Relaxed crystal structures

SrZr3N4 (I4/mmm), relaxed in r2SCAN:
{"group": "I4/mmm", "cell": {"a": 4.736, "c": 9.399}, "sites": [["Sr", "2a", 0, 0, 0], ["Zr", "2b", 0, 0, 0.5], ["Zr", "4d", 0, 0.5, 0.25], ["N", "4c", 0, 0.5, 0], ["N", "4e", 0, 0, 0.2642]]}

CaTi3N4 (I4/mmm), relaxed in r2SCAN:
{"group": "I4/mmm", "cell": {"a": 4.382, "c": 8.672}, "sites": [["Ca", "2a", 0, 0, 0], ["Ti", "2b", 0, 0, 0.5], ["Ti", "4d", 0, 0.5, 0.25], ["N", "4c", 0, 0.5, 0], ["N", "4e", 0, 0, 0.2629]]}

MgTi3N4 (I4/mmm), relaxed in r2SCAN:
{"group": "I4/mmm", "cell": {"a": 4.225, "c": 8.506}, "sites": [["Mg", "2a", 0, 0, 0], ["Ti", "2b", 0, 0, 0.5], ["Ti", "4d", 0, 0.5, 0.25], ["N", "4c", 0, 0.5, 0], ["N", "4e", 0, 0, 0.2519]]}

CdZr3N4 (I4/mmm), relaxed in r2SCAN:
{"group": "I4/mmm", "cell": {"a": 4.595, "c": 9.37}, "sites": [["Cd", "2a", 0, 0, 0], ["Zr", "2b", 0, 0, 0.5], ["Zr", "4d", 0, 0.5, 0.25], ["N", "4c", 0, 0.5, 0], ["N", "4e", 0, 0, 0.2589]]}
